Relaxed structures: amorphous SiO2/HfO2 with an oxide layer of 50% Ca and 50% Li

Each slab has the added oxide between SiO2 below and HfO2 above. Learned potentials melted, quenched and relaxed it. DFT then relaxed only its middle, for up to 12 steps.

A slab (Ca4Hf24Li4O102Si24), relaxed in r2SCAN:
158
Lattice="10.5 0 0 0 10.5 0 0 0 28" pbc="T T F"
O 4.816 9.271 5.217
O 5.303 1.534 5.343
O 2.946 6.941 5.44
O 7.318 10.379 5.428
O 1.127 8.597 5.531
O 5.71 4.229 5.644
Si 5.718 0.02 5.791
O 1.994 0.681 5.861
O 5.503 6.865 5.925
Si 4.252 7.87 5.933
O 0.053 6.23 6.007
O 7.854 5.862 6.143
Si 1.434 7.113 6.126
O 9.991 10.393 6.134
Si 5.011 2.874 6.225
O 3.381 3.003 6.191
O 0.699 2.908 6.301
Si 8.499 0.38 6.44
O 8.59 2.023 6.418
Si 6.28 5.552 6.432
Si 1.025 9.971 6.36
Si 2.096 2.129 6.617
Si 9.253 5.872 6.975
Si 9.8 2.844 7.148
O 5.594 0.103 7.414
O 3.852 8.416 7.4
O 9.397 4.352 7.514
O 1.685 7.072 7.746
O 5.571 2.79 7.77
O 1.512 9.627 7.89
O 8.112 10.235 7.883
O 6.005 5.307 8.033
O 2.183 1.842 8.221
O 9.069 6.907 8.239
Si 2.499 8.381 8.281
O 10.091 1.973 8.484
Si 6.66 10.375 8.596
Si 5.738 3.947 8.909
Si 1.029 2.025 9.342
O 6.264 9.032 9.39
O 6.764 1.04 9.772
O 4.351 3.857 9.779
O 2.909 8.345 9.831
O 6.927 3.717 9.924
O 2.684 5.773 9.914
Si 9.194 6.654 9.873
O 1.596 3.385 10.087
O 5.097 6.825 10.245
O 0.924 0.886 10.445
Si 2.912 4.261 10.45
O 7.649 6.924 10.383
O 9.558 5.169 10.476
O 10.229 7.758 10.454
Si 6.327 7.879 10.505
Si 3.493 7.019 10.552
Si 7.193 2.292 10.782
O 8.777 2.583 11.055
Li 6.789 5.339 11.084
O 3.217 0.29 11.741
Si 9.106 4.081 11.672
Si 1.67 0.455 11.832
Si 10.079 8.626 11.84
O 8.715 9.48 11.85
Ca 5.319 0.169 12.029
O 6.173 8.419 11.989
O 6.271 2.242 12.065
O 3.081 4.385 12.077
O 3.283 7.018 12.133
O 0.879 9.544 12.233
O 7.857 4.73 12.426
O 10.268 3.773 12.794
O 1.282 1.517 13.031
Si 3.139 5.681 13.097
O 9.799 7.649 13.109
Hf 7.761 8.564 13.445
Si 0.221 2.501 13.801
O 6.604 10.276 13.773
Ca 6.287 4.09 13.965
O 4.384 5.626 14.129
O 1.919 6.041 14.08
O 9.609 1.44 14.305
Ca 10.167 5.804 14.39
O 7.584 6.771 14.497
Ca 0.322 9.867 14.643
Hf 7.689 0.808 15.027
O 0.873 3.348 15.011
O 8.694 9.409 14.983
O 7.301 2.695 15.213
Hf 3.238 6.904 15.642
O 1.778 8.33 15.602
O 5.136 7.686 15.979
Hf 6.868 6.824 16.302
O 6.928 0.108 16.737
Li 8.401 3.294 16.715
O 6.484 4.959 16.733
O 10.014 5.332 16.702
O 2.594 5.364 16.735
Hf 0.992 3.844 16.979
Li 8.565 9.298 17.05
O 10.378 10.113 17.006
O 3.065 10.445 17.101
Li 4.569 9.175 17.343
O 10.051 2.523 17.433
O 8.309 7.48 17.531
Hf 1.617 9.089 17.508
O 3.29 7.731 17.691
O 2.247 2.691 17.9
O 7.572 2.551 18.308
O 5.024 2.362 18.412
Hf 6.517 0.876 18.526
Hf 10.008 0.913 18.529
Hf 6.32 4.091 18.519
Hf 9.69 6.282 18.458
O 0.842 7.505 18.511
Hf 3.29 1.232 18.586
Hf 2.775 6.085 18.652
O 1.052 4.971 18.972
O 8.316 10.421 19.045
O 1.303 0.048 19.089
O 4.555 5.102 19.053
O 8.129 5.057 19.088
O 4.826 10.286 19.065
O 2.94 1.091 20.71
O 6.435 1.087 20.712
O 9.94 1.086 20.716
O 2.942 6.34 20.718
O 6.437 6.337 20.721
O 9.937 6.336 20.721
O 2.934 3.814 20.913
O 6.436 3.813 20.912
O 9.94 3.81 20.912
O 2.936 9.065 20.916
O 6.438 9.059 20.911
O 9.937 9.061 20.907
Hf 1.187 4.925 21.205
Hf 4.686 4.927 21.206
Hf 8.189 4.926 21.203
Hf 1.186 10.177 21.197
Hf 4.688 10.175 21.198
Hf 8.187 10.176 21.198
Hf 2.937 2.338 22.298
Hf 6.435 2.339 22.296
Hf 9.938 2.34 22.299
Hf 2.937 7.59 22.302
Hf 6.438 7.588 22.303
Hf 9.938 7.593 22.3
O 1.195 1.044 22.671
O 4.689 1.044 22.67
O 8.18 1.048 22.668
O 1.185 3.484 22.731
O 4.683 3.485 22.726
O 8.189 3.487 22.723
O 1.193 6.297 22.674
O 4.687 6.294 22.68
O 8.189 6.296 22.676
O 1.183 8.738 22.725
O 4.688 8.734 22.724
O 8.188 8.738 22.724

A slab (Ca4Hf24Li4O102Si24), relaxed in r2SCAN:
158
Lattice="10.5 0 0 0 10.5 0 0 0 28" pbc="T T F"
O 3.835 1.949 5.276
O 5.42 7.312 5.274
O 7.179 9.641 5.436
O 4.566 9.791 5.358
O 4.214 4.76 5.522
O 2.009 0.063 5.709
O 2.869 7.014 5.813
O 0.617 8.298 5.766
Si 5.799 8.831 5.84
O 9.753 10.49 5.767
Si 3.579 0.453 5.919
O 0.619 5.64 5.902
Si 4.319 6.324 6.018
O 7.817 1.751 6.125
Si 3.627 3.347 6.121
Si 8.202 0.136 6.248
O 2.006 3.444 6.299
Si 0.658 9.84 6.264
O 9.778 3.491 6.41
Si 1.352 7.005 6.362
Si 0.667 4.243 6.732
Si 8.435 2.931 7.109
O 5.976 8.555 7.433
O 3.978 0.544 7.497
O 4.425 3.103 7.517
O 7.401 4.099 7.632
O 4.625 6.351 7.62
O 8.092 10.269 7.842
O 0.725 9.852 7.873
O 1.272 7.04 7.995
O 0.771 4.534 8.33
Si 4.677 1.736 8.355
Si 5.634 7.336 8.446
O 8.822 2.155 8.476
O 6.238 1.427 8.68
Si 7.788 0.97 8.891
O 6.863 6.361 8.896
Si 7.05 4.764 9.097
Si 1.183 5.882 9.088
Si 0.676 10.113 9.467
O 9.7 0.152 9.725
O 1.75 0.743 9.794
O 3.989 1.964 9.794
O 5.714 4.276 9.906
O 2.582 5.769 9.88
O 5.078 7.859 9.855
O 8.271 4.367 10.113
O 0.03 6.243 10.161
O 3.983 10.046 10.496
O 7.66 0.846 10.56
Si 3.102 0.91 10.649
O 0.785 9.015 10.74
Si 9.172 0.621 11.207
Si 4.514 8.664 11.155
Si 2.964 6.197 11.389
Si 5.468 4.398 11.538
O 3.22 7.764 11.639
Si 8.169 4.235 11.739
Si 0.055 6.052 11.741
O 10.153 1.628 11.878
O 4.229 5.393 11.893
Ca 5.763 0.956 12.002
O 6.847 5.131 12.123
O 9.093 9.735 12.105
O 3.018 1.294 12.178
O 9.619 4.853 12.242
Si 10.483 8.912 12.185
O 5.166 3.043 12.256
O 1.603 5.827 12.277
O 5.489 9.058 12.346
O 7.913 2.807 12.409
O 10.087 7.375 12.524
Li 3.582 2.993 13.203
Ca 1.16 1.249 13.43
O 0.859 9.383 13.482
Li 0.115 4.08 13.712
O 1.762 3.235 14.013
O 6.597 0.781 14.076
Li 1.505 6.66 14.066
Hf 7.984 2.164 14.34
Ca 6.106 9.112 14.549
O 8.971 3.901 14.695
O 9.54 1.054 14.788
O 4.207 3.991 14.958
Si 1.304 9.3 15.12
O 2.29 0.094 15.24
O 0.768 5.414 15.177
O 4.915 7.127 15.167
O 2.137 7.91 15.226
Hf 2.287 3.957 15.687
Hf 5.323 5.359 15.845
O 10.457 9.313 16.048
Hf 9.673 4.937 16.198
O 7.327 5.285 16.285
O 7.719 2.041 16.501
Hf 9.091 0.352 16.573
O 7.576 9.522 16.603
O 3.293 5.599 16.712
Hf 3.507 7.73 16.743
O 2.561 2.275 16.828
O 4.829 9.298 16.859
Hf 3.341 0.357 17.085
O 0.361 3.645 17.095
O 2.293 9.235 17.427
O 9.367 6.383 17.594
O 5.454 6.537 17.706
O 5.226 3.872 17.925
O 10.394 0.816 17.996
O 5.183 1.024 18.001
Hf 6.697 2.431 18.183
Hf 7.495 5.984 18.174
Hf 6.445 9.567 18.222
Ca 0.368 8.549 18.303
Hf 1.137 2.31 18.38
Hf 3.976 5.438 18.637
Li 3.952 2.478 18.744
O 2.949 7.21 18.736
O 7.643 0.601 18.818
O 2.574 0.905 18.892
O 2.612 3.966 18.942
O 7.803 4.07 18.868
O 7.506 7.886 18.884
O 1.126 2.342 20.51
O 6.372 2.358 20.509
O 1.13 5.845 20.511
O 6.375 5.848 20.509
O 6.374 9.345 20.502
O 1.123 9.351 20.504
O 3.651 2.352 20.708
O 8.9 2.351 20.703
O 3.654 5.849 20.704
O 8.905 5.846 20.698
O 8.897 9.347 20.708
O 3.651 9.35 20.697
Hf 2.535 0.599 20.99
Hf 7.788 0.6 20.99
Hf 2.538 4.1 20.996
Hf 7.784 4.1 20.993
Hf 2.538 7.6 20.988
Hf 7.787 7.595 20.99
Hf 10.372 2.347 22.092
Hf 5.121 2.351 22.095
Hf 10.371 5.846 22.091
Hf 5.123 5.85 22.094
Hf 5.121 9.349 22.085
Hf 10.374 9.346 22.089
O 1.165 0.595 22.464
O 3.974 0.598 22.516
O 6.414 0.601 22.457
O 9.225 0.6 22.517
O 1.164 4.095 22.466
O 3.974 4.103 22.525
O 6.415 4.103 22.468
O 9.223 4.1 22.52
O 1.165 7.602 22.458
O 3.974 7.603 22.515
O 6.415 7.6 22.461
O 9.225 7.593 22.517

A slab (Ca4Hf24Li4O102Si24), relaxed in r2SCAN:
158
Lattice="10.5 0 0 0 10.5 0 0 0 28" pbc="T T F"
O 3.696 0.195 5.247
O 1.957 2.213 5.285
O 0.95 10.071 5.334
O 6.264 9.827 5.447
O 7.103 7.134 5.62
O 8.821 9.131 5.63
Si 2.177 0.62 5.707
O 6.562 4.452 5.715
O 9.173 5.46 5.711
O 1.336 4.87 5.801
O 0.394 7.495 5.962
Si 5.102 0.3 6.103
O 3.919 3.954 6.06
Si 7.304 8.705 6.075
Si 10.387 9.056 6.118
O 5.554 1.892 6.223
Si 2.313 3.588 6.151
Si 7.601 5.665 6.157
Si 0.138 5.901 6.312
Si 5.445 3.518 6.518
O 2.238 0.575 7.316
O 4.855 10.169 7.588
O 2.057 3.175 7.699
O 6.982 8.707 7.689
O 10.259 9.547 7.661
O 7.612 5.646 7.78
O 0.058 5.784 7.926
O 5.776 3.847 8.107
Si 1.889 1.726 8.383
O 4.657 7.613 8.493
Si 5.565 8.991 8.453
O 0.335 1.472 8.779
Si 6.919 4.729 8.911
Si 10.296 10.442 8.989
O 2.48 6.376 9.053
Si 0.91 6.021 9.28
O 8.619 0.123 9.521
O 3.086 1.638 9.504
O 7.924 3.63 9.582
Si 3.672 7.255 9.704
O 6.175 9.237 9.924
O 5.856 1.137 10.029
O 6.37 5.604 10.121
O 0.723 4.696 10.179
O 0.383 7.265 10.174
O 0.574 9.834 10.229
O 3.353 8.729 10.3
Si 7.125 0.022 10.357
Si 4.33 1.463 10.558
O 4.221 6.475 11.044
Si 8.272 3.64 11.157
Si 0.447 8.534 11.173
O 4.518 2.833 11.408
O 8.82 5.174 11.515
Si 5.781 6.117 11.549
O 9.753 3.011 11.561
Si 10.406 4.572 11.579
O 3.691 0.392 11.665
Si 3.327 9.315 11.838
O 7.394 10.47 11.922
O 7.158 2.959 12.084
O 6.646 7.226 12.249
O 9.78 8.378 12.233
O 1.763 8.748 12.152
Li 8.79 1.007 12.548
Li 8.522 6.919 12.485
Si 5.586 3.244 12.58
O 5.579 4.884 12.594
O 0.636 5.309 12.746
Ca 2.663 6.498 13.002
O 4.117 8.717 13.086
Ca 6.717 8.993 13.601
O 9.601 0.208 13.99
O 5.26 2.559 13.957
O 2.879 4.495 13.96
Hf 10.404 8.739 14.235
Ca 3.077 1.925 14.383
O 0.84 2.36 14.36
O 1.453 7.497 14.631
O 8.703 7.728 14.563
Li 2.915 9.088 14.736
O 1.464 10.337 14.714
Si 0.278 0.957 14.865
Ca 0.642 4.562 14.885
Li 6.459 4.975 15.158
O 4.781 6.02 15.164
Si 3.627 4.912 15.298
O 3.823 3.546 16.16
O 3.774 0.782 16.318
O 9.733 3.701 16.33
O 2.561 5.603 16.347
O 6.714 8.695 16.257
O 10.35 8.768 16.35
O 10.123 1.003 16.392
O 3.387 8.371 16.448
O 6.821 3.495 16.455
O 6.95 6.165 16.545
O 6.886 0.955 16.571
O 10.298 6.204 16.557
Hf 8.576 7.466 16.696
Hf 1.501 7.427 16.803
Hf 5.193 7.461 16.816
Hf 5.209 2.144 16.9
Hf 8.497 2.306 16.983
Hf 6.846 10.02 18.018
Hf 3.311 10.11 17.969
Hf 10.442 10.192 18.03
O 1.437 3.635 18.145
Hf 6.785 4.808 18.095
Hf 10.23 4.757 18.058
O 8.565 8.922 18.111
Hf 3.1 4.568 18.162
O 1.582 8.902 18.175
O 5.106 8.933 18.252
O 5.029 3.603 18.353
O 5.006 6.171 18.367
O 1.61 0.824 18.491
O 5.083 0.935 18.528
O 8.637 0.927 18.517
O 8.475 3.61 18.507
O 1.597 6.197 18.522
O 8.555 6.187 18.479
O 3.314 5.034 20.162
O 6.816 5.033 20.158
O 10.311 5.032 20.161
O 3.306 10.283 20.162
O 6.811 10.283 20.162
O 10.31 10.283 20.163
O 3.315 2.311 20.362
O 6.817 2.312 20.359
O 10.314 2.311 20.36
O 3.314 7.562 20.356
O 6.812 7.561 20.353
O 10.314 7.561 20.356
Hf 1.563 1.199 20.648
Hf 5.066 1.201 20.646
Hf 8.564 1.198 20.648
Hf 1.564 6.45 20.643
Hf 5.063 6.449 20.642
Hf 8.563 6.449 20.641
Hf 3.315 3.785 21.748
Hf 6.817 3.788 21.746
Hf 10.314 3.785 21.748
Hf 3.312 9.037 21.746
Hf 6.812 9.034 21.745
Hf 10.312 9.035 21.746
O 1.565 5.08 22.116
O 5.066 5.081 22.115
O 8.564 5.084 22.119
O 1.561 10.331 22.12
O 5.061 10.332 22.118
O 8.562 10.332 22.123
O 1.563 2.639 22.176
O 5.067 2.641 22.173
O 8.565 2.642 22.173
O 1.563 7.89 22.168
O 5.064 7.889 22.169
O 8.561 7.891 22.165

A slab (Ca4Hf24Li4O102Si24), relaxed in r2SCAN:
158
Lattice="10.5 0 0 0 10.5 0 0 0 28" pbc="T T F"
O 8.274 3.358 5.381
O 6.327 1.685 5.463
O 5.627 4.313 5.697
O 10.084 5.055 5.791
O 4.597 10.316 5.823
O 1.891 0.118 5.922
Si 6.782 3.162 5.953
O 0.167 2.249 6.096
Si 9.652 3.538 6.237
O 1.067 7.062 6.243
O 9.786 10.264 6.222
O 9.02 7.674 6.263
O 7.184 9.766 6.325
Si 5.993 0.391 6.391
O 3.303 5.57 6.538
O 3.271 8.268 6.463
Si 3.222 9.884 6.543
Si 0.534 0.724 6.625
Si 10.114 6.482 6.601
Si 8.67 9.215 6.753
Si 4.653 4.762 6.962
Si 2.508 6.942 6.955
O 6.888 3.154 7.581
O 4.352 3.371 7.799
O 9.363 3.619 7.821
O 5.704 0.952 7.914
O 5.41 5.811 7.928
O 3.261 10.345 8.095
O 9.987 6.098 8.193
O 0.81 0.624 8.255
Si 5.638 2.513 8.387
O 8.748 9.251 8.375
O 2.224 7.022 8.547
Si 9.175 4.836 8.859
O 6.569 7.898 8.873
Si 2.168 0.381 9.144
O 7.698 5.417 9.123
Si 6.348 6.304 9.128
Si 7.745 8.788 9.548
O 2.702 1.889 9.611
O 2.886 4.666 9.687
O 5.917 2.697 9.937
Si 2.381 6.202 9.976
O 7.024 10.127 10.16
O 9.642 4.398 10.321
Si 2.77 3.231 10.507
O 1.919 10.046 10.503
O 5.845 6.201 10.67
O 8.435 8.024 10.749
O 3.42 7.072 10.871
O 1.073 5.974 10.954
O 1.389 3.368 11.357
Si 0.327 4.585 11.43
Si 5.477 2.456 11.491
O 3.996 3.165 11.565
Si 4.848 7.14 11.616
Li 9.069 9.637 11.636
Si 6.232 10.083 11.571
O 5.242 0.842 11.683
O 5.412 8.677 11.731
O 10.325 0.569 11.822
Ca 8.014 6.099 11.919
Si 1.266 10.397 11.981
O 6.492 3.092 12.529
O 7.457 10.29 12.651
O 2.31 0.856 12.812
O 10.013 4.405 12.8
O 1.107 8.987 12.829
O 4.967 6.447 13.041
O 9.487 7.204 13.103
Ca 9.534 2.054 13.231
Si 10.41 8.313 13.757
O 9.465 9.62 14.137
Ca 5.416 4.051 14.248
O 7.181 5.746 14.234
Si 7.879 10.02 14.238
Si 2.445 1.558 14.282
O 3.557 2.723 14.566
O 0.884 1.991 14.734
Ca 9.341 5.531 14.681
O 6.92 8.825 14.667
Li 2.305 6.579 14.783
Hf 5.86 7.131 14.844
O 7.858 0.991 14.964
O 0.665 7.54 14.975
O 3.868 7.583 15.063
Li 2.821 9.174 15.096
O 3.01 0.51 15.394
O 5.217 5.578 16.244
O 9.183 3.448 16.409
O 5.75 2.851 16.543
O 2.217 3.431 16.713
O 2.114 6.056 16.692
Hf 3.759 2.032 16.77
Hf 7.68 2.001 16.843
Hf 0.475 2.315 16.783
O 9.382 6.095 16.761
O 9.319 8.632 16.776
O 5.761 8.037 16.868
O 2.256 8.6 16.864
Hf 3.85 7.134 17.065
Hf 0.437 7.393 17.106
O 9.533 1.045 17.384
Li 7.763 7.25 17.37
O 1.799 1.102 17.674
O 4.287 0.318 17.802
O 7.179 0.308 17.761
Hf 5.672 4.519 18.077
Hf 9.157 4.748 18.227
Hf 2.152 4.711 18.284
O 7.314 5.616 18.286
Hf 5.78 9.467 18.25
Hf 9.067 9.792 18.253
Hf 2.426 9.884 18.317
O 3.996 5.685 18.521
O 3.989 3.123 18.614
O 7.542 3.112 18.6
O 0.39 3.355 18.614
O 0.479 5.93 18.64
O 0.494 8.84 18.718
O 3.977 8.444 18.768
O 7.531 8.507 18.816
O 2.232 4.407 20.378
O 5.734 4.411 20.38
O 9.225 4.412 20.38
O 2.232 9.656 20.373
O 5.733 9.659 20.375
O 9.224 9.66 20.375
O 2.236 1.881 20.569
O 5.737 1.883 20.575
O 9.235 1.884 20.572
O 2.235 7.13 20.571
O 5.735 7.132 20.575
O 9.234 7.133 20.573
Hf 0.486 2.996 20.861
Hf 3.986 2.996 20.86
Hf 7.485 3.001 20.863
Hf 0.485 8.244 20.857
Hf 3.987 8.245 20.858
Hf 7.484 8.25 20.861
Hf 2.235 0.408 21.956
Hf 5.736 0.41 21.96
Hf 9.234 0.411 21.959
Hf 2.235 5.659 21.961
Hf 5.736 5.66 21.965
Hf 9.233 5.661 21.964
O 0.484 4.365 22.332
O 3.985 4.365 22.334
O 7.483 4.367 22.342
O 0.483 9.615 22.326
O 3.984 9.614 22.329
O 7.483 9.616 22.336
O 0.487 1.556 22.386
O 3.985 1.555 22.386
O 7.486 1.558 22.387
O 0.486 6.807 22.386
O 3.984 6.807 22.388
O 7.486 6.809 22.389

A slab (Ca4Hf24Li4O102Si24), relaxed in r2SCAN:
158
Lattice="10.5 0 0 0 10.5 0 0 0 29" pbc="T T F"
O 10.432 10.447 5.498
O 2.629 0.649 5.598
O 0.204 5.222 5.596
O 7.85 9.579 5.621
O 2.8 4.302 5.715
O 0.784 2.546 5.776
O 5.471 4.987 5.827
O 8.093 5.905 5.787
O 9.876 7.841 5.949
O 6.049 7.687 5.98
O 5.212 10.276 5.995
Si 1.084 0.961 6.079
Si 1.238 4.073 6.177
Si 9.383 9.387 6.191
O 4.524 2.376 6.311
Si 6.55 6.152 6.294
Si 9.622 6.257 6.296
Si 4.257 4.004 6.41
Si 6.425 9.243 6.378
Si 4.026 0.804 6.467
O 1.032 0.646 7.667
O 1.184 4.244 7.789
O 9.28 9.691 7.796
O 6.723 6.075 7.888
O 9.85 6.064 7.915
O 3.598 0.367 8
O 4.113 4.438 7.968
O 6.734 9.429 7.981
Si 8.024 10.09 8.744
Si 2.177 0.593 8.789
O 7.815 1.216 8.835
Si 0.467 5.274 8.809
O 5.628 2.714 9.114
O 2.076 2.077 9.41
Si 4.673 3.972 9.394
Si 6.311 6.427 9.443
O 1.494 6.317 9.521
O 5.239 7.612 9.765
Si 6.882 2.007 9.892
O 1.906 9.949 9.868
O 10.321 4.404 10.018
O 5.57 5.109 10.047
O 8.19 9.529 10.225
O 7.528 6.57 10.527
O 3.65 3.686 10.63
O 7.682 3.089 10.783
Si 2.585 2.444 10.89
O 6.416 0.875 10.986
Si 1.835 6.687 11.079
O 3.421 6.645 11.352
Si 4.772 7.874 11.359
Si 2.182 9.572 11.413
O 3.261 1.177 11.527
O 1.261 8.149 11.524
Si 7.25 9.999 11.478
Si 0.286 4.235 11.567
O 3.683 9.076 11.738
O 1.383 3.069 11.773
O 6.085 8.955 11.759
O 1.009 5.627 12.019
Li 4.496 5.076 12.094
Si 7.202 6.497 12.153
Si 7.944 3.536 12.33
O 5.561 6.771 12.402
O 9.522 3.86 12.478
O 1.284 10.368 12.528
O 7.12 4.913 12.62
O 8.192 10.214 12.736
Ca 4.987 1.454 12.845
O 8.205 7.354 13.013
Ca 9.881 8.806 13.235
O 7.314 2.58 13.456
Li 6.8 8.784 13.726
O 4.596 3.519 13.943
Si 1.593 0.33 14.071
Li 7.684 0.79 14.229
O 5.823 10.429 14.233
O 3.17 0.632 14.344
O 0.725 1.592 14.588
Hf 6.295 3.917 14.961
O 0.993 9.6 14.964
Ca 2.706 2.922 15.272
O 8.026 4.987 15.332
O 7.04 8.08 15.58
O 8.782 10.102 15.655
Hf 4.619 10.474 15.722
Ca 3.74 6.719 16.079
O 6.829 2.602 16.27
O 5.36 5.201 16.297
Hf 0.094 0.454 16.401
Li 8.81 3.409 16.357
O 2.36 4.979 16.436
Hf 8.075 6.556 16.478
Si 7.6 9.36 16.49
O 4.342 1.716 16.651
O 3.873 8.894 16.713
O 9.945 7.094 16.847
O 6.419 10.418 16.812
O 1.812 1.38 16.978
O 9.551 1.92 17.236
O 10.083 4.556 17.626
O 8.044 8.494 17.801
Hf 6.216 1.744 18.019
Hf 1.388 5.091 18.073
O 7.283 5.593 18.124
O 10.212 10.091 18.238
Hf 3.122 1.597 18.393
Hf 5.338 5.114 18.365
O 4.221 6.774 18.358
O 4.774 3.198 18.605
Hf 9.972 8.076 18.605
O 4.764 0.277 18.702
O 7.66 3.002 18.82
O 1.387 6.986 18.844
Hf 3.962 8.936 18.769
O 2.021 3.333 18.946
O 2.368 10.236 19.028
O 7.549 0.441 19.138
Hf 9.282 1.439 19.121
Hf 8.87 4.609 19.179
O 8.894 6.769 19.702
O 9.673 3.07 20.305
O 5.486 8.67 20.335
O 5.632 5.412 20.5
O 0.331 1.094 20.578
O 0.463 5.182 20.557
O 0.395 8.593 20.65
O 2.898 8.631 20.697
O 2.915 1.513 20.842
O 5.71 1.666 20.754
O 2.975 5.17 20.756
Hf 2.075 3.377 20.984
O 8.17 4.87 21.046
Hf 1.868 6.832 21.002
Hf 6.901 10.326 20.99
Hf 1.786 10.328 21.066
Hf 7.111 6.696 21.173
O 8.146 8.722 21.217
O 8.22 1.238 21.642
Hf 7.022 3.175 22.132
Hf 4.385 8.604 22.111
Hf 9.749 5.056 22.23
Hf 4.504 5.305 22.265
Hf 9.807 8.397 22.268
Hf 4.437 1.418 22.363
Hf 9.982 1.718 22.363
O 3.661 3.382 22.434
O 0.745 3.381 22.509
O 5.733 7.134 22.547
O 0.555 6.808 22.572
O 3.241 6.922 22.6
O 5.68 10.141 22.559
O 8.615 6.748 22.691
O 0.153 10.293 22.716
O 3.13 10.265 22.673
O 8.832 3.328 23.072
O 6.193 4.661 23.051
O 5.962 2.108 23.371

A slab (Ca4Hf24Li4O102Si24), relaxed in r2SCAN:
158
Lattice="10.5 0 0 0 10.5 0 0 0 28" pbc="T T F"
O 8.019 7.15 5.169
O 6.321 9.27 5.275
O 5.318 6.712 5.421
O 8.17 0.663 5.625
O 4.869 4.063 5.562
Si 6.573 7.713 5.747
O 5.598 1.404 5.797
O 0.346 6.641 5.817
O 3.066 2.214 5.975
Si 6.651 0.181 6.062
O 2.818 5.676 6.068
O 0.367 1.914 6.213
Si 4.449 5.534 6.162
Si 9.285 6.987 6.208
Si 4.62 2.615 6.295
O 8.524 3.012 6.394
Si 9.27 1.555 6.49
O 1.88 10.378 6.54
Si 1.857 1.486 6.772
Si 1.638 6.504 6.819
O 9.398 8.479 6.86
O 8.886 5.684 7.09
O 2.342 7.92 7.138
O 6.735 7.722 7.367
Si 8.494 4.187 7.507
O 6.513 10.289 7.66
O 9.37 0.597 7.813
O 4.791 5.529 7.757
Si 1.972 9.331 7.773
O 4.869 2.918 7.896
Si 9.541 9.507 8.116
O 7.057 4.287 8.207
O 1.124 5.967 8.285
O 2.27 1.735 8.36
O 9.59 3.572 8.535
Si 6.81 8.898 8.477
Si 5.484 4.293 8.552
O 0.569 9.319 8.61
O 3.149 9.835 8.765
O 8.323 9.037 9.129
O 3.223 7.362 9.541
O 5.57 8.7 9.494
Si 1.989 6.325 9.669
Si 3.962 8.793 9.783
Si 1.931 1.743 9.996
Si 9.904 3.517 10.092
O 5.152 4.286 10.126
O 0.87 2.94 10.239
O 2.607 4.937 10.164
O 3.304 2.405 10.661
O 8.804 2.504 10.693
O 0.951 6.977 10.748
Si 3.696 3.961 10.812
O 9.782 4.962 10.798
O 1.46 0.526 10.931
O 3.853 9.163 11.346
Si 10.473 6.071 11.769
Ca 0.167 9.192 11.843
Si 8.563 2.458 12.284
O 3.911 4.239 12.383
O 9.436 7.105 12.396
O 8.094 0.931 12.619
O 3.574 6.881 12.645
O 7.686 3.665 12.824
Li 5.917 3.877 12.76
Si 3.504 8.511 12.807
O 0.919 5.365 12.864
O 10.09 2.558 13.021
O 2.046 9.08 13.236
Ca 1.813 1.216 13.348
Si 4.072 5.539 13.424
O 5.61 5.416 13.829
Ca 7.945 5.839 13.846
O 4.595 8.885 13.935
O 10.056 10.231 13.916
Si 8.578 0.398 14.112
Si 9.833 2.794 14.642
O 3.115 5.203 14.692
O 7.408 10.014 14.707
O 9.684 4.369 14.918
Hf 1.053 5.271 14.854
O 3.325 1.318 14.955
O 8.584 1.824 14.989
Ca 1.067 9.047 15.299
O 0.644 2.254 15.414
O 0.235 6.944 15.374
O 7.176 7.391 15.393
Hf 5.898 8.996 15.379
Li 4.641 4.333 15.762
Hf 3.662 1.236 16.831
O 5.363 10.479 16.814
O 1.419 5.068 16.905
O 9.287 0.206 17.015
O 5.55 5.335 17.023
O 1.843 10.445 16.979
O 5.246 7.975 17.052
O 4.813 2.813 17.238
O 1.959 7.777 17.237
O 8.833 5.808 17.256
Hf 6.947 6.728 17.261
Hf 0.379 1.392 17.379
Hf 0.233 6.726 17.466
Li 6.825 1.458 17.562
Li 3.686 6.899 17.711
O 2.218 2.388 17.855
O 10.286 3.088 18.302
O 7.282 3.117 18.356
O 7.354 8.358 18.389
Hf 1.78 4.128 18.637
Hf 5.475 4.136 18.573
O 10.375 8.349 18.568
Hf 5.327 9.373 18.644
Hf 8.761 4.33 18.693
Hf 2.026 9.233 18.675
Hf 8.834 9.727 18.672
O 3.683 0.234 18.956
O 3.568 5.053 19.006
O 7.065 0.272 19.136
O 3.708 8.229 19.101
O 0.212 0.353 19.171
O 0.197 5.521 19.162
O 7.039 5.573 19.161
O 1.87 4.33 20.782
O 5.365 4.331 20.784
O 8.874 4.333 20.784
O 1.865 9.581 20.777
O 5.375 9.582 20.778
O 8.869 9.583 20.777
O 1.873 1.609 20.965
O 5.368 1.61 20.97
O 8.871 1.609 20.97
O 1.871 6.855 20.975
O 5.37 6.857 20.972
O 8.868 6.858 20.973
Hf 0.121 0.49 21.257
Hf 3.62 0.491 21.256
Hf 7.119 0.492 21.258
Hf 0.119 5.739 21.267
Hf 3.619 5.738 21.267
Hf 7.119 5.742 21.264
Hf 1.872 3.074 22.363
Hf 5.369 3.074 22.365
Hf 8.873 3.074 22.363
Hf 1.87 8.325 22.361
Hf 5.371 8.326 22.361
Hf 8.87 8.329 22.362
O 0.124 4.367 22.741
O 3.615 4.365 22.741
O 7.12 4.368 22.735
O 0.119 9.619 22.732
O 3.617 9.615 22.724
O 7.122 9.621 22.733
O 0.123 1.925 22.784
O 3.619 1.921 22.79
O 7.119 1.928 22.786
O 0.118 7.177 22.79
O 3.622 7.175 22.793
O 7.118 7.178 22.79
